Relaxed structures from a DFT study of AlMe2Cl adsorbed on bare NiSi(010), in the setting Pnma, whose b is the shortest axis

They can include metastable forms and reference structures, such as a clean host or a free molecule. Learned potentials proposed many of the starting structures, and made any amorphous part.

A slab (AlC2ClH6Ni40Si40), relaxed in r2SCAN+rVV10 with the first 32 atoms held:
90
Lattice="10.1792 0 0 0 11.0949 0 0 0 28" pbc="T T F"
Si 4.181 0.468 5
Si 9.271 0.468 5
Si 1.636 2.305 5
Si 6.726 2.305 5
Ni 5.048 3.819 5
Ni 10.138 3.819 5
Ni 2.503 4.502 5
Ni 7.593 4.502 5
Si 4.181 6.016 5
Si 9.271 6.016 5
Si 1.636 7.853 5
Si 6.726 7.853 5
Ni 5.048 9.367 5
Ni 10.138 9.367 5
Ni 2.503 10.049 5
Ni 7.593 10.049 5
Ni 2.586 1.046 6.674
Ni 7.676 1.046 6.674
Ni 0.041 1.728 6.674
Ni 5.131 1.728 6.674
Si 3.453 3.242 6.674
Si 8.543 3.242 6.674
Si 0.908 5.079 6.674
Si 5.998 5.079 6.674
Ni 2.586 6.593 6.674
Ni 7.676 6.593 6.674
Ni 0.041 7.276 6.674
Ni 5.131 7.276 6.674
Si 3.453 8.79 6.674
Si 8.543 8.79 6.674
Si 0.908 10.627 6.674
Si 5.998 10.627 6.674
Si 4.182 5.838 8.188
Si 9.271 5.842 8.183
Si 1.62 8.033 8.193
Si 6.722 8.027 8.188
Ni 7.558 4.404 8.337
Si 4.178 0.572 8.422
Si 9.243 0.578 8.405
Si 1.63 2.21 8.412
Si 6.721 2.204 8.425
Ni 5.029 3.715 8.371
Ni 10.119 3.722 8.376
Ni 2.472 4.398 8.364
Ni 5.024 9.478 8.389
Ni 10.089 9.49 8.417
Ni 2.487 10.152 8.376
Ni 7.57 10.152 8.368
Ni 2.582 6.612 9.605
Ni 7.668 6.603 9.598
Ni 5.128 7.242 9.614
Ni 0.013 7.263 9.612
Si 5.981 5.135 9.914
Si 0.874 5.175 9.905
Si 3.422 8.698 9.905
Si 8.435 8.715 9.958
Ni 2.551 1.106 10.233
Ni 5.113 1.666 10.245
Ni 10.174 1.704 10.188
Si 3.52 3.325 10.188
Si 8.563 3.353 10.174
Si 6.167 10.5 10.244
Si 0.936 10.588 10.191
Ni 7.647 1.141 10.271
Ni 2.465 4.964 11.511
Ni 7.56 4.983 11.55
Ni 5.026 8.915 11.483
Ni 10.088 8.904 11.498
Si 4.137 11.086 11.545
Si 9.21 0.055 11.627
Si 1.585 2.785 11.591
Ni 4.988 4.209 11.634
Ni 10.067 4.209 11.603
Si 4.258 6.423 11.588
Si 9.383 6.431 11.595
Si 6.745 7.33 11.555
Si 1.725 7.447 11.571
Ni 2.425 9.672 11.601
Si 6.689 2.776 11.674
Ni 7.572 9.524 11.884
H 6.373 10.179 13.52
Cl 9.81 0.602 13.709
Al 9.177 9.322 13.713
C 7.203 9.717 14.07
H 6.789 8.841 14.573
H 7.464 10.473 14.823
H 1.003 8.608 15.115
C 10.1 8.502 15.214
H 9.878 7.433 15.261
H 9.796 8.954 16.163

A slab (AlC2ClH6Ni40Si40), relaxed in r2SCAN+rVV10 with the first 32 atoms held:
90
Lattice="10.1792 0 0 0 11.0949 0 0 0 28" pbc="T T F"
Si 4.181 0.468 5
Si 9.271 0.468 5
Si 1.636 2.305 5
Si 6.726 2.305 5
Ni 5.048 3.819 5
Ni 10.138 3.819 5
Ni 2.503 4.502 5
Ni 7.593 4.502 5
Si 4.181 6.016 5
Si 9.271 6.016 5
Si 1.636 7.853 5
Si 6.726 7.853 5
Ni 5.048 9.367 5
Ni 10.138 9.367 5
Ni 2.503 10.049 5
Ni 7.593 10.049 5
Ni 2.586 1.046 6.674
Ni 7.676 1.046 6.674
Ni 0.041 1.728 6.674
Ni 5.131 1.728 6.674
Si 3.453 3.242 6.674
Si 8.543 3.242 6.674
Si 0.908 5.079 6.674
Si 5.998 5.079 6.674
Ni 2.586 6.593 6.674
Ni 7.676 6.593 6.674
Ni 0.041 7.276 6.674
Ni 5.131 7.276 6.674
Si 3.453 8.79 6.674
Si 8.543 8.79 6.674
Si 0.908 10.627 6.674
Si 5.998 10.627 6.674
Si 4.184 5.844 8.193
Si 9.265 5.838 8.188
Si 1.632 8.031 8.193
Si 6.72 8.023 8.188
Si 4.178 0.575 8.432
Si 9.248 0.566 8.403
Si 1.624 2.214 8.41
Si 6.716 2.198 8.428
Ni 5.033 3.721 8.36
Ni 10.11 3.722 8.394
Ni 2.471 4.402 8.364
Ni 7.554 4.393 8.355
Ni 5.015 9.467 8.355
Ni 10.1 9.483 8.39
Ni 7.572 10.145 8.373
Ni 2.487 10.153 8.374
Ni 2.588 6.615 9.615
Ni 7.667 6.607 9.604
Ni 5.131 7.248 9.624
Ni 0.03 7.262 9.604
Si 5.983 5.133 9.921
Si 0.881 5.181 9.907
Si 3.429 8.708 9.906
Si 8.49 8.698 9.924
Ni 2.549 1.102 10.222
Ni 7.652 1.081 10.234
Ni 10.167 1.698 10.182
Si 3.553 3.319 10.174
Si 8.476 3.29 10.201
Si 6.053 10.55 10.171
Si 0.935 10.58 10.193
Ni 5.12 1.673 10.258
Si 1.582 2.796 11.521
Ni 2.496 4.942 11.482
Ni 7.539 4.961 11.539
Ni 5.018 8.93 11.494
Ni 10.094 8.933 11.483
Si 4.137 0.028 11.596
Ni 5.016 4.176 11.631
Ni 10.037 4.178 11.552
Si 4.297 6.405 11.595
Si 9.35 6.419 11.569
Si 6.802 7.413 11.584
Si 1.723 7.466 11.57
Ni 2.439 9.691 11.598
Ni 7.514 9.655 11.648
Si 9.217 0.039 11.651
Si 6.707 2.651 11.841
H 6.793 10.233 13.629
Cl 9.598 0.898 13.667
Al 7.331 1.648 14.071
C 6.549 10.971 14.417
H 5.459 10.96 14.503
H 8.251 3.801 15.119
H 6.96 10.562 15.346
C 7.597 2.994 15.459
H 6.642 3.453 15.734
H 8.031 2.572 16.37

A slab (AlC2ClH6Ni40Si40), relaxed in r2SCAN+rVV10 with the first 32 atoms held:
90
Lattice="10.1792 0 0 0 11.0949 0 0 0 28" pbc="T T F"
Si 4.181 0.468 5
Si 9.271 0.468 5
Si 1.636 2.305 5
Si 6.726 2.305 5
Ni 5.048 3.819 5
Ni 10.138 3.819 5
Ni 2.503 4.502 5
Ni 7.593 4.502 5
Si 4.181 6.016 5
Si 9.271 6.016 5
Si 1.636 7.853 5
Si 6.726 7.853 5
Ni 5.048 9.367 5
Ni 10.138 9.367 5
Ni 2.503 10.049 5
Ni 7.593 10.049 5
Ni 2.586 1.046 6.674
Ni 7.676 1.046 6.674
Ni 0.041 1.728 6.674
Ni 5.131 1.728 6.674
Si 3.453 3.242 6.674
Si 8.543 3.242 6.674
Si 0.908 5.079 6.674
Si 5.998 5.079 6.674
Ni 2.586 6.593 6.674
Ni 7.676 6.593 6.674
Ni 0.041 7.276 6.674
Ni 5.131 7.276 6.674
Si 3.453 8.79 6.674
Si 8.543 8.79 6.674
Si 0.908 10.627 6.674
Si 5.998 10.627 6.674
Si 4.186 5.846 8.185
Si 9.265 5.839 8.185
Si 1.636 8.033 8.191
Si 6.702 8.026 8.19
Ni 2.47 4.416 8.328
Si 4.166 0.58 8.41
Si 9.26 0.574 8.41
Si 1.626 2.23 8.387
Si 6.722 2.197 8.434
Ni 5.033 3.721 8.373
Ni 10.11 3.718 8.372
Ni 7.558 4.393 8.362
Ni 4.994 9.485 8.403
Ni 10.126 9.493 8.437
Ni 2.487 10.151 8.383
Ni 7.578 10.152 8.373
Ni 2.58 6.603 9.596
Ni 7.66 6.599 9.61
Ni 0.04 7.239 9.613
Ni 5.098 7.26 9.626
Si 0.892 5.139 9.906
Si 5.957 5.159 9.914
Si 8.487 8.678 9.881
Si 3.335 8.709 10.004
Ni 2.554 1.18 10.203
Ni 0.026 1.677 10.203
Ni 5.083 1.688 10.232
Si 8.593 3.321 10.19
Si 3.494 3.377 10.167
Si 6.074 10.576 10.181
Ni 7.655 1.113 10.281
Si 1.098 10.538 10.262
Ni 10.126 8.931 11.437
Ni 7.547 4.949 11.522
Ni 2.47 4.991 11.55
Ni 5.036 8.947 11.459
Si 4.037 11.035 11.451
Si 9.255 0.03 11.607
Si 1.6 2.801 11.627
Si 6.674 2.763 11.644
Ni 4.981 4.199 11.625
Ni 10.07 4.215 11.623
Si 4.298 6.423 11.605
Si 9.33 6.417 11.572
Si 1.644 7.302 11.558
Si 6.804 7.429 11.584
Ni 7.548 9.652 11.604
Ni 2.416 9.476 11.966
Cl 9.785 0.62 13.721
Al 0.522 9.508 13.67
H 3.425 9.513 13.84
C 2.446 9.833 14.218
H 2.557 10.863 14.56
H 8.597 8.543 14.766
C 9.662 8.546 15.008
H 9.985 7.502 15.066
H 2.307 9.186 15.096
H 9.781 8.99 16.002

A slab (AlC2ClH6Ni40Si40), relaxed in r2SCAN+rVV10 with the first 32 atoms held:
90
Lattice="10.1792 0 0 0 11.0949 0 0 0 28" pbc="T T F"
Si 4.181 0.468 5
Si 9.271 0.468 5
Si 1.636 2.305 5
Si 6.726 2.305 5
Ni 5.048 3.819 5
Ni 10.138 3.819 5
Ni 2.503 4.502 5
Ni 7.593 4.502 5
Si 4.181 6.016 5
Si 9.271 6.016 5
Si 1.636 7.853 5
Si 6.726 7.853 5
Ni 5.048 9.367 5
Ni 10.138 9.367 5
Ni 2.503 10.049 5
Ni 7.593 10.049 5
Ni 2.586 1.046 6.674
Ni 7.676 1.046 6.674
Ni 0.041 1.728 6.674
Ni 5.131 1.728 6.674
Si 3.453 3.242 6.674
Si 8.543 3.242 6.674
Si 0.908 5.079 6.674
Si 5.998 5.079 6.674
Ni 2.586 6.593 6.674
Ni 7.676 6.593 6.674
Ni 0.041 7.276 6.674
Ni 5.131 7.276 6.674
Si 3.453 8.79 6.674
Si 8.543 8.79 6.674
Si 0.908 10.627 6.674
Si 5.998 10.627 6.674
Si 4.175 5.849 8.187
Si 9.28 5.837 8.185
Si 1.641 8.016 8.2
Si 6.706 8.034 8.19
Ni 2.47 4.405 8.34
Si 4.152 0.574 8.412
Si 9.263 0.564 8.42
Si 1.637 2.192 8.441
Si 6.715 2.21 8.408
Ni 5.027 3.727 8.382
Ni 10.126 3.713 8.365
Ni 7.564 4.399 8.359
Ni 5.001 9.489 8.409
Ni 10.115 9.467 8.379
Ni 2.481 10.147 8.354
Ni 7.568 10.152 8.386
Ni 2.591 6.608 9.643
Ni 7.677 6.61 9.591
Ni 0.038 7.241 9.622
Ni 5.107 7.264 9.621
Si 0.893 5.132 9.913
Si 5.97 5.182 9.897
Si 3.369 8.741 9.945
Si 8.512 8.7 9.896
Ni 7.627 1.096 10.227
Ni 0.023 1.665 10.235
Ni 5.083 1.71 10.181
Si 3.453 3.322 10.166
Si 8.617 3.318 10.168
Si 1.05 10.516 10.216
Si 5.953 10.607 10.213
Ni 2.574 1.105 10.294
Si 6.677 2.797 11.548
Ni 2.456 4.933 11.544
Ni 7.56 4.959 11.494
Ni 4.994 8.887 11.523
Ni 10.105 8.938 11.472
Si 9.22 0.01 11.551
Ni 4.967 4.203 11.575
Ni 10.082 4.178 11.623
Si 4.261 6.414 11.584
Si 9.362 6.395 11.591
Si 1.632 7.36 11.555
Si 6.849 7.47 11.553
Ni 7.503 9.704 11.563
Si 1.597 2.728 11.691
Si 4.16 0.105 11.82
Ni 2.477 9.597 11.819
C 4.676 0.8 13.5
H 5.765 0.892 13.534
Al 3.641 8.335 13.45
H 1.575 10.369 13.537
H 4.244 1.791 13.659
C 2.168 9.609 14.073
H 4.375 0.152 14.323
H 1.438 8.931 14.522
H 2.688 10.15 14.868
Cl 4.45 7.48 15.204

A slab (AlC2ClH6Ni40Si40), relaxed in r2SCAN+rVV10 with the first 32 atoms held:
90
Lattice="10.1792 0 0 0 11.0949 0 0 0 28" pbc="T T F"
Si 4.181 0.468 5
Si 9.271 0.468 5
Si 1.636 2.305 5
Si 6.726 2.305 5
Ni 5.048 3.819 5
Ni 10.138 3.819 5
Ni 2.503 4.502 5
Ni 7.593 4.502 5
Si 4.181 6.016 5
Si 9.271 6.016 5
Si 1.636 7.853 5
Si 6.726 7.853 5
Ni 5.048 9.367 5
Ni 10.138 9.367 5
Ni 2.503 10.049 5
Ni 7.593 10.049 5
Ni 2.586 1.046 6.674
Ni 7.676 1.046 6.674
Ni 0.041 1.728 6.674
Ni 5.131 1.728 6.674
Si 3.453 3.242 6.674
Si 8.543 3.242 6.674
Si 0.908 5.079 6.674
Si 5.998 5.079 6.674
Ni 2.586 6.593 6.674
Ni 7.676 6.593 6.674
Ni 0.041 7.276 6.674
Ni 5.131 7.276 6.674
Si 3.453 8.79 6.674
Si 8.543 8.79 6.674
Si 0.908 10.627 6.674
Si 5.998 10.627 6.674
Si 4.172 5.824 8.177
Si 9.272 5.842 8.184
Si 1.619 8.044 8.185
Si 6.729 8.039 8.183
Ni 7.557 4.402 8.344
Ni 2.487 10.158 8.347
Si 4.18 0.571 8.421
Si 9.258 0.586 8.434
Si 1.627 2.197 8.424
Si 6.707 2.207 8.411
Ni 5.017 3.708 8.393
Ni 10.123 3.718 8.377
Ni 2.467 4.384 8.382
Ni 5.025 9.478 8.366
Ni 10.086 9.491 8.399
Ni 7.573 10.153 8.376
Ni 2.582 6.63 9.586
Ni 7.673 6.615 9.591
Ni 5.123 7.247 9.567
Ni 0.013 7.274 9.61
Si 0.884 5.182 9.894
Si 5.975 5.167 9.894
Si 3.428 8.727 9.891
Si 8.445 8.729 9.98
Ni 2.575 1.082 10.214
Ni 7.631 1.112 10.219
Ni 5.097 1.681 10.243
Si 3.419 3.281 10.226
Si 8.589 3.317 10.165
Si 1.025 10.549 10.185
Si 6.033 10.544 10.211
Ni 0.026 1.685 10.272
Ni 2.449 4.976 11.493
Ni 7.572 4.963 11.498
Ni 5.033 8.842 11.493
Ni 10.129 8.945 11.473
Si 9.209 11.073 11.492
Si 6.669 2.781 11.601
Ni 4.965 4.2 11.57
Ni 10.081 4.197 11.572
Si 4.257 6.434 11.552
Si 9.38 6.424 11.589
Si 1.715 7.425 11.572
Si 6.798 7.374 11.562
Ni 2.486 9.641 11.631
Si 4.147 0.095 11.746
Si 1.59 2.679 11.798
Ni 7.49 9.63 11.801
C 1.903 2.106 13.567
Al 5.013 9.881 13.648
H 1.544 1.084 13.712
H 2.969 2.138 13.805
Cl 7.117 10.387 14.085
H 1.376 2.769 14.259
H 3.024 8.964 14.958
C 4.052 9.24 15.209
H 4.546 8.359 15.626
H 4.018 10.002 15.993

A slab (AlC2ClH6Ni40Si40), relaxed in r2SCAN+rVV10 with the first 32 atoms held:
90
Lattice="10.1792 0 0 0 11.0949 0 0 0 28" pbc="T T F"
Si 4.181 0.468 5
Si 9.271 0.468 5
Si 1.636 2.305 5
Si 6.726 2.305 5
Ni 5.048 3.819 5
Ni 10.138 3.819 5
Ni 2.503 4.502 5
Ni 7.593 4.502 5
Si 4.181 6.016 5
Si 9.271 6.016 5
Si 1.636 7.853 5
Si 6.726 7.853 5
Ni 5.048 9.367 5
Ni 10.138 9.367 5
Ni 2.503 10.049 5
Ni 7.593 10.049 5
Ni 2.586 1.046 6.674
Ni 7.676 1.046 6.674
Ni 0.041 1.728 6.674
Ni 5.131 1.728 6.674
Si 3.453 3.242 6.674
Si 8.543 3.242 6.674
Si 0.908 5.079 6.674
Si 5.998 5.079 6.674
Ni 2.586 6.593 6.674
Ni 7.676 6.593 6.674
Ni 0.041 7.276 6.674
Ni 5.131 7.276 6.674
Si 3.453 8.79 6.674
Si 8.543 8.79 6.674
Si 0.908 10.627 6.674
Si 5.998 10.627 6.674
Si 4.17 5.842 8.194
Si 9.273 5.86 8.204
Si 1.629 8.013 8.193
Si 6.736 8.019 8.197
Ni 10.106 9.462 8.345
Si 4.172 0.56 8.407
Si 9.27 0.581 8.441
Si 1.608 2.207 8.408
Si 6.718 2.215 8.42
Ni 5.021 3.721 8.387
Ni 10.116 3.726 8.352
Ni 2.46 4.386 8.402
Ni 7.566 4.408 8.37
Ni 5.023 9.462 8.354
Ni 2.486 10.137 8.379
Ni 7.582 10.149 8.366
Ni 2.569 6.598 9.626
Ni 7.675 6.622 9.646
Ni 5.135 7.254 9.619
Ni 0.046 7.259 9.663
Si 0.834 5.127 9.94
Si 5.97 5.161 9.91
Si 3.433 8.69 9.899
Si 8.527 8.735 9.919
Ni 2.546 1.071 10.171
Ni 7.654 1.11 10.233
Ni 5.081 1.685 10.222
Si 3.405 3.276 10.211
Si 8.649 3.344 10.2
Si 0.912 10.566 10.155
Si 6.066 10.555 10.159
Ni 0.033 1.687 10.286
Ni 7.558 4.92 11.49
Si 1.727 7.493 11.55
Ni 5.017 8.926 11.503
Ni 10.097 8.964 11.535
Si 6.667 2.755 11.569
Ni 4.95 4.159 11.574
Ni 2.422 4.989 11.564
Si 4.294 6.39 11.578
Si 9.277 6.498 11.588
Si 6.82 7.493 11.6
Ni 2.43 9.695 11.564
Ni 7.539 9.713 11.617
Si 4.142 11.092 11.556
Si 9.236 0.067 11.683
Si 1.625 2.653 11.82
Ni 10.111 4.233 11.774
C 2.132 1.948 13.496
Al 1.013 5.612 13.486
H 1.746 0.933 13.617
H 3.223 1.913 13.559
Cl 9.689 4.024 14.116
H 1.755 2.563 14.314
H 2.36 7.245 14.924
C 1.603 6.484 15.12
H 0.754 6.958 15.619
H 2.021 5.747 15.811

A slab (AlC2ClH6Ni40Si40), relaxed in rev-vdW-DF2 with the first 32 atoms held:
90
Lattice="10.2708 0 0 0 11.1947 0 0 0 28.252" pbc="T T F"
Si 4.219 0.472 5.045
Si 9.354 0.472 5.045
Si 1.651 2.326 5.045
Si 6.787 2.326 5.045
Ni 5.093 3.853 5.045
Ni 10.229 3.853 5.045
Ni 2.526 4.543 5.045
Ni 7.661 4.543 5.045
Si 4.219 6.07 5.045
Si 9.354 6.07 5.045
Si 1.651 7.924 5.045
Si 6.787 7.924 5.045
Ni 5.093 9.451 5.045
Ni 10.229 9.451 5.045
Ni 2.526 10.139 5.045
Ni 7.661 10.139 5.045
Ni 2.609 1.055 6.734
Ni 7.745 1.055 6.734
Ni 0.041 1.744 6.734
Ni 5.177 1.744 6.734
Si 3.484 3.271 6.734
Si 8.62 3.271 6.734
Si 0.916 5.125 6.734
Si 6.052 5.125 6.734
Ni 2.609 6.652 6.734
Ni 7.745 6.652 6.734
Ni 0.041 7.341 6.734
Ni 5.177 7.341 6.734
Si 3.484 8.869 6.734
Si 8.62 8.869 6.734
Si 0.916 10.723 6.734
Si 6.052 10.723 6.734
Si 4.209 5.906 8.27
Si 9.344 5.906 8.264
Si 1.625 8.092 8.275
Si 6.77 8.085 8.27
Ni 5.071 3.756 8.44
Ni 10.207 3.762 8.446
Ni 2.494 4.44 8.433
Ni 7.625 4.441 8.409
Ni 2.507 10.236 8.44
Ni 7.635 10.234 8.437
Si 4.202 0.575 8.495
Si 9.31 0.581 8.474
Si 1.631 2.23 8.482
Si 6.765 2.221 8.498
Ni 5.069 9.561 8.454
Ni 10.18 9.575 8.489
Ni 2.604 6.68 9.718
Ni 7.733 6.665 9.701
Ni 0.012 7.322 9.717
Ni 5.171 7.301 9.727
Si 0.896 5.214 9.985
Si 6.045 5.171 9.994
Si 3.466 8.79 9.987
Si 8.525 8.798 10.039
Ni 2.574 1.113 10.31
Ni 5.155 1.684 10.326
Ni 10.263 1.723 10.26
Si 3.544 3.351 10.264
Si 8.638 3.382 10.257
Si 6.203 10.601 10.316
Si 0.956 10.678 10.271
Ni 7.71 1.144 10.353
Ni 2.489 4.98 11.617
Ni 5.072 9.024 11.588
Ni 10.181 9 11.601
Si 4.173 0.028 11.682
Si 9.298 0.074 11.707
Si 1.596 2.776 11.703
Ni 5.038 4.217 11.719
Ni 10.165 4.226 11.69
Ni 7.625 5.012 11.656
Si 4.31 6.437 11.711
Si 9.477 6.455 11.712
Si 6.818 7.434 11.674
Si 1.755 7.549 11.699
Ni 2.459 9.78 11.697
Si 6.748 2.773 11.788
Ni 7.645 9.645 11.966
H 6.436 10.342 13.608
Cl 9.916 0.61 13.814
Al 9.229 9.426 13.821
C 7.257 9.874 14.183
H 6.823 9.001 14.693
H 7.521 10.642 14.934
H 0.966 8.645 15.211
H 9.891 7.491 15.347
C 10.145 8.563 15.317
H 9.851 9.014 16.277

A slab (AlC2ClH6Ni40Si40), relaxed in vdW-DF2 with the first 32 atoms held:
90
Lattice="10.5823 0 0 0 11.5342 0 0 0 29.1088" pbc="T T F"
Si 4.347 0.486 5.198
Si 9.638 0.486 5.198
Si 1.701 2.396 5.198
Si 6.992 2.396 5.198
Ni 5.248 3.97 5.198
Ni 10.54 3.97 5.198
Ni 2.602 4.68 5.198
Ni 7.894 4.68 5.198
Si 4.347 6.254 5.198
Si 9.638 6.254 5.198
Si 1.701 8.164 5.198
Si 6.992 8.164 5.198
Ni 5.248 9.738 5.198
Ni 10.54 9.738 5.198
Ni 2.602 10.447 5.198
Ni 7.894 10.447 5.198
Ni 2.688 1.087 6.938
Ni 7.98 1.087 6.938
Ni 0.043 1.796 6.938
Ni 5.334 1.796 6.938
Si 3.59 3.37 6.938
Si 8.881 3.37 6.938
Si 0.944 5.28 6.938
Si 6.236 5.28 6.938
Ni 2.688 6.854 6.938
Ni 7.98 6.854 6.938
Ni 0.043 7.564 6.938
Ni 5.334 7.564 6.938
Si 3.59 9.138 6.938
Si 8.881 9.138 6.938
Si 0.944 11.048 6.938
Si 6.236 11.048 6.938
Si 4.317 0.474 8.649
Si 4.314 6.22 8.632
Si 9.598 6.221 8.634
Si 1.664 8.2 8.635
Si 6.947 8.183 8.633
Si 9.599 0.49 8.659
Si 1.658 2.41 8.653
Si 6.966 2.396 8.676
Ni 5.254 3.988 8.661
Ni 10.54 3.989 8.668
Ni 2.605 4.644 8.66
Ni 7.895 4.638 8.665
Ni 5.248 9.774 8.65
Ni 10.543 9.787 8.696
Ni 2.607 10.429 8.658
Ni 7.9 10.429 8.693
Ni 2.66 6.908 10.339
Ni 0.013 7.504 10.345
Ni 5.295 7.511 10.346
Ni 2.667 1.146 10.385
Ni 0.003 1.748 10.437
Ni 5.3 1.744 10.401
Si 3.625 3.343 10.403
Si 8.899 3.341 10.416
Si 0.969 5.335 10.374
Si 6.237 5.319 10.381
Ni 7.94 6.88 10.354
Si 8.868 9.037 10.352
Si 3.617 9.095 10.376
Si 0.986 11.11 10.42
Si 6.247 11.086 10.402
Ni 7.939 1.154 10.484
Ni 10.5 9.709 11.835
Ni 5.208 4.041 11.947
Ni 10.525 4.032 11.91
Ni 2.594 4.702 11.913
Ni 7.856 4.686 11.925
Ni 5.227 9.741 11.915
Ni 2.583 10.397 11.923
Ni 7.871 10.357 11.94
Si 1.702 2.575 12.027
Si 1.69 8.256 12.044
Si 9.589 0.309 12.052
Si 4.319 0.35 12.078
Si 6.933 2.564 12.092
Si 4.336 6.193 12.08
Si 9.624 6.152 12.057
Si 6.954 8.226 12.069
Cl 9.875 0.95 14.253
Al 8.391 10.423 14.429
H 6.397 0.537 14.762
H 10.557 9.044 14.88
H 9.118 8.08 15.222
C 9.551 9.083 15.303
C 6.786 11.199 15.292
H 5.982 10.459 15.357
H 7.047 11.509 16.311
H 9.645 9.32 16.369

A slab (AlC2ClH6Ni40Si40), relaxed in rev-vdW-DF2 with the first 32 atoms held:
90
Lattice="10.2708 0 0 0 11.1947 0 0 0 28.252" pbc="T T F"
Si 4.219 0.472 5.045
Si 9.354 0.472 5.045
Si 1.651 2.326 5.045
Si 6.787 2.326 5.045
Ni 5.093 3.853 5.045
Ni 10.229 3.853 5.045
Ni 2.526 4.543 5.045
Ni 7.661 4.543 5.045
Si 4.219 6.07 5.045
Si 9.354 6.07 5.045
Si 1.651 7.924 5.045
Si 6.787 7.924 5.045
Ni 5.093 9.451 5.045
Ni 10.229 9.451 5.045
Ni 2.526 10.139 5.045
Ni 7.661 10.139 5.045
Ni 2.609 1.055 6.734
Ni 7.745 1.055 6.734
Ni 0.041 1.744 6.734
Ni 5.177 1.744 6.734
Si 3.484 3.271 6.734
Si 8.62 3.271 6.734
Si 0.916 5.125 6.734
Si 6.052 5.125 6.734
Ni 2.609 6.652 6.734
Ni 7.745 6.652 6.734
Ni 0.041 7.341 6.734
Ni 5.177 7.341 6.734
Si 3.484 8.869 6.734
Si 8.62 8.869 6.734
Si 0.916 10.723 6.734
Si 6.052 10.723 6.734
Si 4.2 5.89 8.259
Si 9.345 5.913 8.269
Si 1.622 8.099 8.269
Si 6.78 8.096 8.264
Ni 10.21 3.761 8.446
Ni 7.625 4.444 8.412
Ni 5.071 9.561 8.434
Ni 2.506 10.24 8.416
Ni 7.638 10.237 8.445
Si 4.201 0.575 8.491
Si 9.326 0.589 8.506
Si 1.624 2.218 8.493
Si 6.754 2.226 8.485
Ni 5.06 3.748 8.462
Ni 2.49 4.423 8.452
Ni 10.176 9.572 8.463
Ni 2.605 6.695 9.699
Ni 7.74 6.682 9.702
Ni 0.011 7.337 9.729
Ni 5.169 7.303 9.675
Si 0.904 5.221 9.974
Si 6.043 5.203 9.977
Si 3.474 8.812 9.971
Si 8.538 8.821 10.061
Si 8.656 3.347 10.243
Ni 2.59 1.092 10.292
Ni 7.699 1.119 10.301
Ni 5.143 1.699 10.318
Si 3.456 3.313 10.309
Si 1.02 10.646 10.255
Si 6.088 10.638 10.292
Ni 0.022 1.706 10.352
Si 9.301 0.02 11.63
Ni 2.47 5.004 11.602
Ni 7.641 4.99 11.61
Ni 5.082 8.929 11.603
Ni 10.22 9.058 11.586
Si 6.728 2.778 11.725
Ni 5.018 4.222 11.665
Ni 10.175 4.212 11.656
Si 9.483 6.442 11.722
Si 4.307 6.464 11.676
Si 1.74 7.533 11.696
Si 6.884 7.478 11.692
Ni 2.512 9.757 11.71
Si 4.177 0.121 11.832
Si 1.6 2.688 11.888
Ni 7.567 9.75 11.883
C 1.916 2.103 13.665
H 1.559 1.07 13.802
Al 5.065 10.003 13.754
H 2.99 2.14 13.906
Cl 7.171 10.569 14.181
H 1.379 2.764 14.363
H 3.065 9.112 15.074
C 4.1 9.379 15.335
H 4.591 8.486 15.752
H 4.076 10.15 16.12

A slab (AlC2ClH6Ni40Si40), relaxed in vdW-DF2 with the first 32 atoms held:
90
Lattice="10.5823 0 0 0 11.5342 0 0 0 29.1088" pbc="T T F"
Si 4.347 0.486 5.198
Si 9.638 0.486 5.198
Si 1.701 2.396 5.198
Si 6.992 2.396 5.198
Ni 5.248 3.97 5.198
Ni 10.54 3.97 5.198
Ni 2.602 4.68 5.198
Ni 7.894 4.68 5.198
Si 4.347 6.254 5.198
Si 9.638 6.254 5.198
Si 1.701 8.164 5.198
Si 6.992 8.164 5.198
Ni 5.248 9.738 5.198
Ni 10.54 9.738 5.198
Ni 2.602 10.447 5.198
Ni 7.894 10.447 5.198
Ni 2.688 1.087 6.938
Ni 7.98 1.087 6.938
Ni 0.043 1.796 6.938
Ni 5.334 1.796 6.938
Si 3.59 3.37 6.938
Si 8.881 3.37 6.938
Si 0.944 5.28 6.938
Si 6.236 5.28 6.938
Ni 2.688 6.854 6.938
Ni 7.98 6.854 6.938
Ni 0.043 7.564 6.938
Ni 5.334 7.564 6.938
Si 3.59 9.138 6.938
Si 8.881 9.138 6.938
Si 0.944 11.048 6.938
Si 6.236 11.048 6.938
Si 4.312 6.211 8.632
Si 9.6 6.216 8.618
Si 1.669 8.216 8.62
Si 6.958 8.208 8.62
Si 4.305 0.484 8.656
Si 9.612 0.498 8.685
Si 1.67 2.385 8.676
Si 6.953 2.398 8.654
Ni 5.249 3.979 8.669
Ni 10.55 3.979 8.66
Ni 2.609 4.623 8.7
Ni 7.89 4.636 8.652
Ni 5.253 9.783 8.668
Ni 10.534 9.789 8.667
Ni 2.601 10.437 8.659
Ni 7.9 10.438 8.662
Si 0.931 5.376 10.332
Ni 2.656 6.915 10.319
Ni 7.948 6.902 10.307
Ni -0.001 7.541 10.302
Ni 5.31 7.516 10.322
Ni 7.946 1.141 10.418
Ni 5.309 1.734 10.425
Si 3.589 3.287 10.446
Si 8.918 3.329 10.389
Si 6.248 5.343 10.358
Si 3.627 9.091 10.367
Si 8.868 9.086 10.367
Si 0.973 11.085 10.413
Si 6.247 11.09 10.416
Ni 2.656 1.133 10.461
Ni 0.033 1.742 10.504
Ni 2.539 4.713 11.824
Ni 5.208 4.047 11.897
Ni 10.492 4.094 11.875
Ni 7.894 4.719 11.874
Ni 5.289 9.679 11.937
Ni 10.5 9.712 11.893
Ni 2.576 10.355 11.892
Si 9.586 0.31 12.047
Si 6.963 2.604 12.013
Si 4.304 6.18 12.03
Si 1.67 8.222 12.044
Ni 7.849 10.354 11.951
Si 4.308 0.328 12.095
Si 9.63 6.242 12.096
Si 7.021 8.175 12.089
Si 1.627 2.562 12.197
C 1.819 1.944 14.006
H 1.544 0.893 14.118
Al 5.353 10.858 14.167
H 2.848 2.077 14.351
H 1.165 2.548 14.641
Cl 7.039 0.483 14.927
H 3.513 9.316 15.125
C 4.378 9.838 15.542
H 5.041 9.098 15.999
H 4.032 10.509 16.335
